Relaxed point defects in Na2Si2Se5 (Cmcm)

Each is one defect in a periodic cell, named by the atoms that it adds and removes. Nearby atoms may have rearranged, and its site needn't be the most stable one. Unless it was free, the lattice is the bulk crystal's, which may come from another functional.

Se in place of one Na atom (Na15Se41Si16, charge +1), loosely relaxed in r2SCAN+rVV10:
72
Lattice="0 -13.0709 0 13.3429 0 0 6.6715 -6.5355 10.8527" pbc="T T T"
Na 10.988 -0.041 0.03
Na 4.714 -6.596 0.065
Na 8.644 -6.607 0.095
Se 13.64 -11.46 0.611
Se 6.686 -4.531 0.823
Se 4.802 -11.193 0.873
Se 8.624 -11.124 0.949
Si 6.676 -9.883 0.95
Se 1.906 -4.624 0.851
Se 11.43 -4.59 0.885
Si 13.353 -3.361 1.021
Na 4.331 -3.252 2.626
Na 8.955 -3.3 2.616
Na 2.489 -10.006 2.739
Se 3.609 -7.18 2.734
Se 6.697 -13.832 2.818
Se 10.332 -13.665 2.812
Se 3.043 -13.63 2.83
Si 4.881 -12.46 2.799
Si 8.494 -12.454 2.821
Se 6.685 -8.471 2.751
Se 13.315 -7.306 2.753
Se 9.671 -7.053 2.788
Si 1.794 -5.94 2.753
Si 11.54 -5.891 2.793
Se 13.391 -1.916 2.752
Na 10.765 -9.753 3.067
Se 6.649 -4.368 4.343
Se 13.299 -10.959 4.383
Si 6.682 -9.793 4.604
Se 15.264 -4.599 4.62
Si 13.375 -3.291 4.581
Se 4.792 -11.094 4.67
Se 8.568 -11.116 4.712
Se 11.447 -4.545 4.654
Na 4.719 -6.427 5.384
Na 8.595 -6.379 5.445
Na 11.399 -13.028 5.489
Na 15.363 -13.001 5.497
Si 6.665 -16.16 6.145
Se 8.576 -14.89 6.196
Si 13.33 -9.704 6.214
Se 15.213 -8.383 6.156
Se 4.76 -14.897 6.254
Se 11.427 -8.399 6.263
Se 13.394 -15.06 6.364
Se 6.68 -8.494 6.398
Se 6.714 -17.683 7.83
Na 17.474 -9.849 7.784
Na 9.056 -9.876 7.885
Se 13.363 -11.12 8.001
Na 15.64 -16.241 8.12
Si 15.174 -7.149 8.106
Se 16.997 -5.919 8.109
Se 9.799 -5.83 8.137
Na 11.155 -16.13 8.161
Si 18.239 -13.766 8.243
Si 8.488 -13.726 8.172
Se 10.339 -12.533 8.22
Si 11.59 -7.151 8.199
Se 13.377 -5.763 8.213
Se 16.38 -12.588 8.303
Se 6.679 -12.356 8.347
Si 6.768 -16.472 9.739
Si 13.354 -9.799 9.874
Se 15.298 -8.548 9.93
Se 18.194 -15.25 10.043
Se 8.641 -15.175 9.969
Se 13.381 -15.15 9.992
Se 6.411 -8.68 9.97
Se 11.456 -8.505 10.031
Se 7.937 -6.719 10.051

Se in place of one Na atom (Na15Se41Si16, charge +3), loosely relaxed in r2SCAN+rVV10:
72
Lattice="0 -13.0709 0 13.3429 0 0 6.6715 -6.5355 10.8527" pbc="T T T"
Na 11.024 -13.057 0.001
Na 8.618 -6.547 0.045
Se 0.53 -11.363 0.745
Se 11.649 -4.377 0.701
Se 4.721 -11.016 0.815
Se 6.704 -4.53 0.841
Se 8.563 -11.126 0.922
Se 2.074 -4.49 0.909
Si 6.688 -9.8 0.961
Si 13.573 -3.182 1.06
Se 6.561 -13.88 2.594
Se 2.947 -13.655 2.579
Si 4.838 -12.419 2.601
Se 13.386 -7.196 2.624
Se 9.755 -6.885 2.611
Si 11.641 -5.742 2.622
Se 10.217 -13.751 2.714
Si 8.394 -12.525 2.739
Na 4.463 -3.501 2.699
Na 8.938 -3.441 2.724
Se 3.708 -7.046 2.752
Si 1.864 -5.85 2.774
Se 13.349 -1.811 2.83
Na 2.451 -9.684 2.896
Se 6.698 -8.516 2.86
Na 10.539 -9.684 3.097
Se 13.245 -10.893 4.363
Se 6.645 -4.576 4.436
Se 4.628 -11.225 4.57
Si 6.563 -9.952 4.637
Se 11.468 -4.525 4.563
Si 13.376 -3.259 4.613
Se 8.414 -11.314 4.709
Se 15.287 -4.521 4.652
Na 11.356 -13.059 5.338
Na 8.511 -6.665 5.322
Na 4.644 -6.536 5.494
Na 15.239 -12.939 5.554
Si 6.677 -16.343 6.211
Se 8.578 -15.067 6.163
Si 13.261 -9.654 6.205
Se 15.102 -8.282 6.151
Se 4.767 -15.082 6.312
Se 11.321 -8.383 6.265
Se 13.357 -15.025 6.388
Se 6.513 -8.727 6.489
Na 17.194 -9.961 7.753
Na 9.081 -9.951 7.873
Se 6.68 -17.797 7.988
Se 13.383 -11.08 7.99
Na 11.181 -16.074 8.125
Si 8.532 -13.76 8.055
Se 10.379 -12.564 8.064
Si 15.071 -7.072 8.12
Se 16.885 -5.834 8.142
Na 15.603 -16.153 8.156
Se 6.707 -12.42 8.237
Si 11.507 -7.198 8.237
Si 18.302 -13.872 8.257
Se 16.402 -12.749 8.317
Se 9.617 -5.953 8.253
Se 13.227 -5.733 8.267
Si 6.93 -16.448 9.77
Se 8.781 -15.142 9.898
Si 13.375 -9.803 9.899
Se 15.242 -8.468 9.939
Se 13.373 -15.064 10.022
Se 11.383 -8.607 10.019
Se 7.166 -8.286 10.059
Se 18.355 -15.251 10.164
Na 11.34 -13.058 10.838
Se 8.788 -6.58 10.818

Se in place of one Na atom (Na15Se41Si16, charge -1), relaxed in r2SCAN+rVV10:
72
Lattice="0 -13.0709 0 13.3429 0 0 6.6715 -6.5355 10.8527" pbc="T T T"
Na 4.721 -6.471 0.004
Na 8.752 -6.58 0.129
Se 4.764 -11.186 0.763
Se 8.578 -11.113 0.822
Se 1.769 -4.619 0.785
Si 6.64 -9.871 0.866
Se 6.732 -4.479 0.935
Si 13.17 -3.399 0.95
Se 13.307 -10.954 0.986
Se 11.274 -4.682 1.031
Na 2.339 -9.98 2.561
Se 6.689 -13.832 2.697
Se 3.026 -13.722 2.666
Se 10.323 -13.629 2.712
Si 4.832 -12.506 2.659
Si 8.477 -12.43 2.703
Na 11.071 -9.886 2.71
Se 6.624 -8.49 2.676
Se 3.601 -7.12 2.665
Si 1.768 -5.899 2.697
Na 4.405 -3.303 2.693
Se 13.309 -1.969 2.717
Se 13.332 -7.311 2.824
Na 8.953 -3.281 2.781
Se 9.681 -7.223 2.943
Si 11.494 -5.977 2.917
Se 4.724 -11.164 4.534
Si 6.606 -9.846 4.507
Se 6.68 -4.501 4.535
Se 8.533 -11.112 4.585
Se 13.359 -11.017 4.553
Se 15.277 -4.575 4.576
Si 13.361 -3.297 4.566
Se 11.481 -4.612 4.768
Na 11.364 -13.054 5.407
Na 15.417 -13.06 5.367
Na 4.66 -6.536 5.396
Na 8.583 -6.542 5.657
Se 4.761 -14.986 6.242
Se 8.567 -14.967 6.246
Si 6.667 -16.269 6.328
Se 13.408 -15.05 6.342
Se 6.598 -8.602 6.325
Se 15.278 -8.455 6.271
Se 11.481 -8.417 6.317
Si 13.365 -9.742 6.356
Na 17.585 -9.857 7.885
Na 15.659 -16.245 8.128
Si 8.467 -13.678 8.144
Si 18.199 -13.691 8.138
Se 10.325 -12.485 8.135
Se 6.658 -12.295 8.146
Na 9.075 -9.762 8.053
Se 17.048 -5.902 8.126
Se 9.928 -5.713 8.15
Se 6.751 -17.616 8.152
Na 11.128 -16.023 8.198
Se 16.34 -12.512 8.159
Se 13.37 -11.094 8.183
Si 15.245 -7.159 8.184
Si 11.633 -7.126 8.225
Se 13.454 -5.77 8.231
Se 8.218 -7.362 9.333
Se 6.151 -8.813 9.928
Si 6.686 -16.284 10.01
Se 13.376 -15.067 9.952
Se 18.107 -15.009 10.011
Si 13.416 -9.699 9.999
Se 15.39 -8.508 10.04
Se 8.572 -14.953 10.05
Se 11.494 -8.455 10.093
Na 18.153 -19.5 10.838

Se in place of one Na atom (Na15Se41Si16, charge -3), loosely relaxed in r2SCAN+rVV10:
72
Lattice="0 -13.0709 0 13.3429 0 0 6.6715 -6.5355 10.8527" pbc="T T T"
Na 4.695 -6.758 0.137
Na 1.94 -12.136 0.632
Se 4.998 -11.297 0.78
Se 8.745 -11.123 0.832
Se 12.635 -11.108 0.75
Se 1.7 -4.615 0.816
Se 11.279 -4.404 0.83
Si 6.799 -9.905 0.891
Se 6.844 -4.59 0.879
Si 13.232 -3.228 0.878
Se 2.315 -9.579 2.431
Se 13.916 -7.971 2.626
Se 3.195 -13.778 2.725
Se 10.378 -13.762 2.7
Si 4.987 -12.491 2.738
Si 8.613 -12.465 2.702
Na 11.081 -9.611 2.733
Se 6.744 -8.525 2.704
Se 9.894 -7.022 2.708
Si 15.014 -5.972 2.736
Si 11.865 -5.849 2.719
Na 4.292 -3.518 2.7
Na 9.061 -3.437 2.688
Se 13.383 -1.89 2.738
Se 6.82 -13.852 2.76
Se 3.877 -6.355 2.792
Si 6.815 -9.89 4.536
Se 6.853 -4.556 4.503
Se 4.968 -11.209 4.638
Se 8.774 -11.1 4.555
Se 12.819 -11.114 4.582
Se 11.226 -4.395 4.581
Si 13.191 -3.251 4.575
Se 14.99 -4.641 4.668
Na 15.181 -12.727 5.101
Na 4.85 -6.634 5.415
Na 11.095 -13.175 5.536
Na 8.942 -6.521 5.474
Se 4.833 -15.015 6.049
Se 15.026 -8.554 6.082
Si 6.731 -16.318 6.262
Se 8.63 -15.026 6.307
Se 13.351 -14.953 6.326
Si 13.102 -9.802 6.306
Se 6.832 -8.616 6.352
Se 11.21 -8.486 6.482
Na 15.619 -16.278 7.871
Si 18.168 -13.645 7.899
Se 16.363 -12.39 7.875
Se 16.889 -6.006 7.945
Na 11.154 -16.318 8.018
Se 6.675 -12.325 8.008
Si 15.076 -7.262 7.962
Se 6.563 -17.665 8.081
Se 13.25 -11.156 8.142
Se 13.305 -5.836 8.17
Si 8.397 -13.811 8.255
Se 10.242 -12.599 8.334
Si 11.466 -7.16 8.349
Na 17.987 -9.872 8.399
Se 9.671 -5.898 8.422
Na 8.954 -9.8 8.484
Se 17.915 -14.928 9.782
Si 6.397 -16.318 9.922
Se 13.45 -15.153 9.941
Se 15.301 -8.526 9.879
Si 13.397 -9.82 9.971
Se 6.73 -8.383 10.005
Se 8.38 -15.117 10.133
Se 11.52 -8.509 10.215
Na 17.703 -6.739 10.7
Na 15.573 -13.082 10.825

Se in place of one Na atom (Na15Se41Si16, charge +2, atomic moments summing to 0.6 μB), loosely relaxed in r2SCAN+rVV10:
72
Lattice="0 -13.0709 0 13.3429 0 0 6.6715 -6.5355 10.8527" pbc="T T T"
Na 10.913 -13.076 0.036
Na 4.715 -6.58 0.027
Na 8.637 -6.58 0.04
Se 13.574 -11.365 0.749
Se 4.8 -11.144 0.84
Se 1.968 -4.519 0.845
Se 6.694 -4.542 0.826
Se 11.512 -4.45 0.792
Se 8.623 -11.111 0.966
Si 6.691 -9.849 0.965
Si 13.438 -3.238 1.043
Na 4.394 -3.347 2.644
Se 3.052 -13.66 2.726
Si 4.892 -12.451 2.72
Se 13.335 -7.236 2.666
Se 3.638 -7.098 2.707
Se 9.701 -6.948 2.688
Si 1.813 -5.873 2.727
Si 11.578 -5.797 2.698
Na 8.926 -3.362 2.657
Se 6.672 -13.855 2.758
Se 10.293 -13.706 2.802
Si 8.472 -12.476 2.813
Na 2.497 -9.855 2.783
Se 6.691 -8.473 2.797
Se 13.387 -1.842 2.807
Na 10.684 -9.695 3.08
Se 13.293 -10.952 4.361
Se 6.639 -4.494 4.413
Se 4.737 -11.143 4.625
Si 6.643 -9.852 4.612
Se 15.275 -4.565 4.616
Se 11.451 -4.518 4.603
Si 13.38 -3.272 4.599
Se 8.521 -11.181 4.731
Na 11.401 -13.051 5.439
Na 4.664 -6.496 5.413
Na 8.563 -6.522 5.384
Na 15.345 -13.012 5.462
Se 15.178 -8.365 6.13
Si 6.662 -16.294 6.214
Se 8.566 -15.019 6.222
Si 13.317 -9.713 6.2
Se 11.402 -8.418 6.242
Se 4.752 -15.032 6.299
Se 13.394 -15.051 6.385
Se 6.612 -8.595 6.437
Na 17.358 -9.914 7.707
Na 9.109 -9.925 7.829
Se 6.688 -17.761 7.976
Se 13.366 -11.131 7.987
Na 15.63 -16.235 8.132
Si 8.49 -13.765 8.146
Si 15.134 -7.143 8.09
Se 16.951 -5.909 8.111
Na 11.16 -16.088 8.162
Si 18.246 -13.804 8.233
Se 10.351 -12.589 8.166
Si 11.576 -7.198 8.193
Se 9.735 -5.925 8.152
Se 13.326 -5.764 8.209
Se 16.374 -12.645 8.263
Se 6.683 -12.39 8.284
Si 6.772 -16.438 9.804
Si 13.364 -9.821 9.871
Se 15.291 -8.551 9.902
Se 8.655 -15.163 9.985
Se 13.392 -15.132 10.003
Se 11.451 -8.545 10.026
Se 6.661 -8.419 10.009
Se 18.204 -15.215 10.095
Se 8.202 -6.609 10.481

Se in place of one Na atom (Na15Se41Si16, charge -2, atomic moments summing to 0.6 μB), loosely relaxed in r2SCAN+rVV10:
72
Lattice="0 -13.0709 0 13.3429 0 0 6.6715 -6.5355 10.8527" pbc="T T T"
Na 4.78 -6.668 0.083
Na 1.846 -12.703 0.296
Se 4.917 -11.257 0.752
Se 8.675 -11.166 0.835
Se 12.81 -11.098 0.803
Se 1.752 -4.583 0.807
Se 11.314 -4.501 0.808
Si 6.752 -9.909 0.86
Se 6.88 -4.581 0.907
Si 13.231 -3.266 0.855
Se 2.27 -9.388 2.504
Se 3.129 -13.768 2.705
Se 10.322 -13.75 2.735
Si 4.908 -12.467 2.697
Si 8.53 -12.491 2.714
Na 10.965 -9.814 2.73
Se 6.72 -8.526 2.674
Se 9.884 -7.15 2.687
Si 11.792 -5.926 2.693
Na 4.522 -3.421 2.695
Na 9.107 -3.43 2.692
Se 13.318 -1.929 2.709
Se 6.722 -13.852 2.751
Se 13.892 -7.694 2.829
Se 4.038 -6.29 2.801
Si 1.883 -5.816 2.761
Si 6.728 -9.864 4.523
Se 6.929 -4.535 4.52
Se 4.838 -11.142 4.575
Se 8.652 -11.131 4.571
Se 12.919 -11.103 4.572
Se 11.27 -4.492 4.575
Si 13.175 -3.252 4.571
Se 15.053 -4.539 4.675
Na 15.151 -12.886 5.159
Na 8.914 -6.579 5.438
Na 11.081 -13.105 5.549
Na 4.875 -6.51 5.487
Se 4.863 -15.046 6.068
Se 15.095 -8.547 6.174
Si 6.779 -16.314 6.29
Se 13.262 -14.979 6.337
Si 13.163 -9.81 6.317
Se 6.773 -8.596 6.34
Se 8.673 -15.019 6.36
Se 11.279 -8.485 6.444
Na 15.58 -16.292 7.936
Si 18.162 -13.696 7.929
Se 16.344 -12.458 7.883
Na 11.136 -16.351 8.033
Se 6.626 -12.318 8.039
Si 15.111 -7.229 8.037
Se 16.919 -5.97 8.013
Se 6.619 -17.677 8.101
Se 13.279 -11.15 8.164
Na 17.871 -9.823 8.232
Se 13.322 -5.825 8.187
Si 8.402 -13.736 8.253
Se 10.226 -12.5 8.342
Si 11.498 -7.174 8.319
Na 8.952 -9.725 8.373
Se 9.676 -5.94 8.355
Se 17.9 -14.987 9.811
Si 6.424 -16.324 9.93
Se 13.433 -15.157 9.909
Se 15.323 -8.517 9.933
Si 13.425 -9.815 9.995
Se 6.673 -8.446 9.952
Se 8.343 -15.039 10.13
Se 11.536 -8.51 10.192
Na 15.555 -13.111 10.793
Na 17.762 -6.674 10.768

Se in place of one Si atom (Na16Se41Si15, charge +2), loosely relaxed in r2SCAN+rVV10:
72
Lattice="0 -13.0709 0 13.3429 0 0 6.6715 -6.5355 10.8527" pbc="T T T"
Na 8.663 -6.589 0.018
Se 1.737 -4.666 0.733
Se 4.668 -11.169 0.817
Se 8.486 -10.97 0.834
Si 6.512 -9.835 0.78
Se 11.261 -4.617 0.826
Se 13.435 -11.094 0.899
Se 6.777 -4.476 0.931
Si 13.175 -3.348 0.874
Se 3.054 -13.751 2.718
Se 6.719 -13.755 2.722
Se 10.359 -13.417 2.711
Si 4.844 -12.477 2.711
Si 8.46 -12.301 2.709
Na 11.199 -10.19 2.707
Na 2.339 -10.053 2.715
Se 6.485 -8.406 2.7
Se 4.279 -7.543 2.695
Se 9.763 -7.392 2.737
Se 13.123 -7.337 2.722
Se 1.778 -6.035 2.688
Si 11.361 -5.896 2.718
Na 4.739 -3.141 2.727
Na 8.902 -3.076 2.72
Se 13.305 -2.002 2.692
Se 13.43 -11.08 4.534
Se 6.771 -4.482 4.505
Si 13.209 -3.34 4.52
Se 4.678 -11.155 4.6
Se 8.501 -10.947 4.57
Si 6.52 -9.823 4.63
Se 11.296 -4.604 4.605
Se 15.134 -4.64 4.629
Na 15.387 -13.136 5.448
Na 8.665 -6.571 5.448
Na 11.382 -13.038 5.515
Na 4.714 -6.418 5.481
Se 11.483 -8.497 6.249
Se 15.283 -8.441 6.235
Si 6.742 -16.28 6.319
Se 13.377 -15.203 6.341
Se 4.814 -15.032 6.256
Se 8.629 -14.959 6.286
Si 13.398 -9.766 6.314
Se 6.548 -8.514 6.384
Na 9.032 -9.637 7.996
Se 6.735 -17.647 8.14
Na 17.568 -9.799 8.077
Si 11.563 -7.192 8.143
Si 15.155 -7.095 8.114
Se 9.688 -6.034 8.14
Se 13.323 -5.754 8.114
Se 16.948 -5.815 8.104
Na 10.918 -16.346 8.191
Si 18.231 -13.733 8.157
Si 8.483 -13.637 8.17
Se 16.357 -12.575 8.166
Se 10.272 -12.352 8.158
Se 6.649 -12.297 8.154
Se 13.409 -11.107 8.156
Na 15.706 -16.175 8.271
Se 13.217 -15.055 9.883
Se 6.668 -8.674 9.907
Si 6.737 -16.304 9.979
Si 13.421 -9.734 9.973
Se 15.306 -8.408 10.003
Se 8.625 -14.977 10.051
Se 18.169 -15.028 10.057
Se 11.499 -8.479 10.051
Na 11.403 -12.936 10.773
Na 8.698 -6.628 10.835
Na 18.035 -6.504 10.755

Na in place of one Se atom (Na17Se39Si16, charge +1), loosely relaxed in r2SCAN+rVV10:
72
Lattice="0 -13.0709 0 13.3429 0 0 6.6715 -6.5355 10.8527" pbc="T T T"
Na 4.698 -6.613 0.017
Na 8.649 -6.611 0.02
Se 13.352 -1.712 0.053
Se 4.746 -11.215 0.822
Se 8.584 -11.223 0.808
Se 13.341 -10.977 0.949
Si 6.669 -9.933 0.859
Se 1.883 -4.63 0.884
Se 11.454 -4.612 0.894
Se 6.673 -4.545 0.898
Si 13.346 -3.415 1.469
Se 6.669 -13.919 2.716
Se 3.035 -13.796 2.713
Se 10.302 -13.805 2.696
Na 13.34 -13.403 2.718
Si 4.857 -12.534 2.708
Si 8.485 -12.538 2.697
Na 2.262 -9.816 2.728
Na 11.068 -9.812 2.722
Se 6.675 -8.576 2.702
Se 13.344 -7.374 2.711
Se 3.672 -7.245 2.708
Se 9.671 -7.237 2.71
Si 1.845 -6.024 2.709
Si 11.503 -6.021 2.707
Na 4.353 -3.504 2.712
Na 8.988 -3.515 2.738
Si 13.346 -3.41 3.968
Se 13.334 -10.993 4.491
Si 6.676 -9.931 4.547
Se 6.664 -4.552 4.538
Se 11.469 -4.631 4.535
Se 15.233 -4.617 4.526
Se 4.759 -11.212 4.594
Se 8.599 -11.21 4.577
Se 13.338 -14.782 5.387
Na 11.092 -12.95 5.428
Na 15.577 -12.946 5.443
Na 4.694 -6.611 5.405
Na 8.645 -6.611 5.403
Se 11.433 -8.476 6.24
Se 15.243 -8.476 6.235
Si 6.665 -16.331 6.331
Se 4.759 -15.036 6.293
Se 8.568 -15.035 6.283
Si 13.339 -9.75 6.313
Se 6.677 -8.676 6.382
Na 10.905 -16.28 8.148
Se 6.675 -12.3 8.136
Se 13.34 -11.137 8.116
Na 9.111 -9.745 8.126
Na 17.599 -9.744 8.128
Si 11.546 -7.158 8.122
Si 15.139 -7.163 8.121
Se 9.694 -5.962 8.093
Se 16.991 -5.966 8.089
Se 13.344 -5.766 8.114
Se 6.668 -17.662 8.187
Na 15.781 -16.284 8.167
Si 8.47 -13.693 8.155
Si 18.217 -13.686 8.158
Se 10.323 -12.5 8.173
Se 16.37 -12.487 8.183
Se 13.341 -15.206 9.884
Si 6.672 -16.267 9.983
Se 8.578 -14.992 10.048
Si 13.345 -9.786 9.958
Se 11.444 -8.481 10.008
Se 15.253 -8.491 10.001
Se 18.118 -14.981 10.056
Na 8.897 -19.465 10.835
Na 17.801 -19.472 10.828

Na in place of one Se atom (Na17Se39Si16, charge +3), relaxed in r2SCAN+rVV10:
72
Lattice="0 -13.0709 0 13.3429 0 0 6.6715 -6.5355 10.8527" pbc="T T T"
Na 4.744 -6.501 0.109
Na 8.592 -6.5 0.109
Se 4.741 -11.186 0.833
Se 8.598 -11.192 0.824
Se 6.668 -4.322 0.831
Se 13.346 -11.194 0.92
Si 6.673 -9.906 0.91
Se 1.976 -4.719 0.864
Se 11.367 -4.711 0.856
Na 13.348 -14.033 2.602
Se 6.672 -13.871 2.694
Se 3.034 -13.818 2.712
Se 10.313 -13.828 2.694
Si 4.837 -12.505 2.712
Si 8.512 -12.51 2.705
Na 2.337 -9.976 2.724
Na 10.993 -9.963 2.721
Se 6.676 -8.559 2.733
Se 13.341 -7.469 2.73
Se 3.667 -7.244 2.722
Se 9.671 -7.224 2.718
Si 1.792 -6.101 2.715
Si 11.554 -6.093 2.709
Na 4.597 -3.271 2.718
Na 8.738 -3.274 2.714
Se 13.329 -11.201 4.505
Si 6.676 -9.924 4.545
Se 11.382 -4.658 4.525
Se 15.319 -4.665 4.532
Se 4.754 -11.211 4.61
Se 8.602 -11.21 4.598
Se 6.667 -4.323 4.6
Na 4.762 -6.513 5.32
Na 8.582 -6.504 5.326
Si 13.349 -4.219 5.542
Na 11.138 -13.092 5.581
Na 15.522 -13.093 5.589
Se 11.443 -8.463 6.044
Se 15.233 -8.474 6.034
Si 13.335 -9.786 6.212
Se 13.337 -15.245 6.331
Se 6.673 -8.628 6.33
Si 6.666 -16.152 6.433
Se 4.816 -14.777 6.462
Se 8.511 -14.774 6.455
Se 13.349 -5.603 7.728
Si 15.2 -7.076 7.844
Na 17.616 -9.594 7.944
Si 11.489 -7.064 7.852
Se 9.694 -5.813 7.934
Se 17.002 -5.834 7.923
Na 9.072 -9.582 7.955
Se 13.336 -11.04 8.092
Se 6.669 -17.584 8.196
Na 10.976 -16.116 8.339
Na 15.716 -16.132 8.341
Se 10.323 -12.372 8.333
Se 16.353 -12.372 8.34
Si 8.52 -13.611 8.429
Si 18.157 -13.611 8.434
Se 6.668 -12.127 8.533
Se 11.505 -8.222 9.828
Se 15.196 -8.232 9.823
Si 13.346 -9.609 9.856
Se 13.346 -15.128 9.993
Se 6.69 -8.696 10.012
Si 6.673 -16.315 10.064
Se 8.57 -14.999 10.245
Se 18.118 -15.003 10.248
Si 6.675 -10.77 10.727
Na 8.901 -6.52 10.678
Na 17.807 -6.532 10.663

Na in place of one Se atom (Na17Se39Si16, charge -1), relaxed in r2SCAN+rVV10:
72
Lattice="0 -13.0709 0 13.3429 0 0 6.6715 -6.5355 10.8527" pbc="T T T"
Na 4.598 -6.534 0.016
Na 8.726 -6.542 0.025
Se 1.968 -4.69 0.628
Se 11.375 -4.673 0.626
Se 4.732 -11.122 0.905
Se 8.575 -11.14 0.876
Se 6.668 -4.508 0.923
Se 13.348 -10.937 0.971
Si 6.661 -9.843 0.971
Si 13.349 -3.449 1.278
Na 13.338 -13.523 2.316
Si 1.845 -5.803 2.623
Si 11.507 -5.778 2.624
Se 6.665 -13.856 2.71
Se 10.317 -13.77 2.699
Se 3.009 -13.746 2.738
Si 8.502 -12.489 2.735
Se 13.338 -7.161 2.724
Se 3.622 -7.139 2.742
Na 4.311 -3.47 2.666
Na 9.03 -3.485 2.677
Si 4.835 -12.478 2.757
Na 2.183 -9.693 2.804
Na 11.154 -9.658 2.817
Se 6.679 -8.543 2.849
Se 9.714 -7.094 2.759
Si 13.368 -2.787 4.023
Se 11.486 -4.274 4.349
Se 15.238 -4.296 4.342
Se 13.317 -11.131 4.506
Se 6.654 -4.563 4.554
Se 4.763 -11.221 4.678
Se 8.606 -11.225 4.65
Si 6.684 -9.944 4.65
Na 4.669 -6.628 5.386
Na 8.677 -6.592 5.406
Na 11.384 -13.243 5.516
Na 15.285 -13.207 5.534
Se 11.404 -8.599 6.236
Se 15.234 -8.6 6.215
Si 6.651 -16.347 6.346
Se 4.733 -15.073 6.286
Se 8.566 -15.074 6.264
Si 13.32 -9.857 6.319
Se 13.356 -15.15 6.374
Se 6.686 -8.671 6.473
Na 11.222 -16.345 7.918
Na 15.479 -16.343 7.925
Si 15.143 -7.222 8.05
Se 16.948 -5.965 8.028
Se 9.733 -5.942 8.049
Se 13.339 -5.85 7.97
Si 8.476 -13.721 8.127
Si 18.194 -13.715 8.145
Se 10.272 -12.462 8.111
Se 16.4 -12.452 8.143
Se 6.666 -12.348 8.071
Si 11.529 -7.212 8.061
Se 6.659 -17.692 8.201
Se 13.33 -11.184 8.171
Na 8.751 -9.774 8.568
Na 17.958 -9.775 8.581
Si 6.674 -16.259 9.97
Se 13.334 -15.127 10.009
Se 8.591 -15.008 10.03
Si 13.341 -9.782 9.967
Se 11.451 -8.459 9.997
Se 15.238 -8.469 9.982
Se 18.11 -14.998 10.053
Se 6.693 -8.333 10.472
Na 17.807 -19.466 10.745
Na 8.905 -19.466 10.768

Na in place of one Se atom (Na17Se39Si16, charge -3), loosely relaxed in r2SCAN+rVV10:
72
Lattice="0 -13.0709 0 13.3429 0 0 6.6715 -6.5355 10.8527" pbc="T T T"
Na 4.644 -6.62 0.03
Na 8.682 -6.628 0.054
Se 1.944 -4.625 0.62
Se 11.385 -4.614 0.619
Se 9.309 -10.871 0.863
Se 4.051 -10.838 0.906
Se 6.665 -4.46 0.932
Se 13.357 -10.924 1.031
Si 6.66 -10.041 1.145
Si 13.34 -3.325 1.231
Se 6.677 -13.497 2.182
Na 13.34 -13.558 2.305
Si 4.699 -12.305 2.491
Si 8.662 -12.309 2.465
Si 1.836 -5.724 2.626
Si 11.503 -5.71 2.627
Se 10.29 -13.867 2.716
Se 3.054 -13.846 2.733
Se 3.605 -7.054 2.736
Se 13.336 -7.093 2.702
Na 2.194 -9.67 2.849
Na 11.112 -9.661 2.835
Se 9.721 -7.025 2.758
Na 4.358 -3.429 2.76
Na 8.981 -3.44 2.767
Se 6.667 -8.373 2.947
Si 13.361 -2.705 4.211
Se 11.5 -4.263 4.384
Se 15.214 -4.273 4.379
Se 13.317 -11.266 4.533
Se 8.587 -11.239 4.533
Se 4.8 -11.252 4.563
Si 6.689 -9.911 4.585
Se 6.647 -4.596 4.578
Na 4.796 -6.792 5.329
Na 8.546 -6.747 5.357
Na 11.337 -13.374 5.505
Na 15.347 -13.347 5.517
Se 11.402 -8.701 6.178
Se 15.237 -8.714 6.163
Se 4.733 -15.12 6.328
Se 8.535 -15.099 6.29
Si 13.318 -9.957 6.308
Si 6.644 -16.386 6.377
Se 13.353 -15.21 6.559
Se 6.689 -8.807 6.552
Se 13.347 -5.907 7.793
Si 15.158 -7.273 7.948
Se 9.73 -5.995 7.945
Se 16.965 -6.03 7.918
Se 6.654 -12.352 8.021
Si 11.525 -7.258 7.96
Si 8.469 -13.713 8.122
Si 18.186 -13.718 8.147
Se 10.268 -12.46 8.099
Se 16.388 -12.463 8.139
Se 13.325 -11.226 8.198
Se 6.663 -17.698 8.259
Na 11.371 -16.42 8.416
Na 15.34 -16.422 8.415
Na 8.739 -9.789 8.571
Na 17.974 -9.795 8.584
Se 11.447 -8.452 9.924
Se 15.245 -8.472 9.906
Si 6.675 -16.268 10.036
Se 8.573 -14.979 10.03
Si 13.339 -9.772 9.95
Se 18.128 -14.969 10.067
Se 13.341 -15.127 10.18
Se 6.688 -8.288 10.342
Na 8.921 -19.423 10.782
Na 17.787 -19.442 10.766
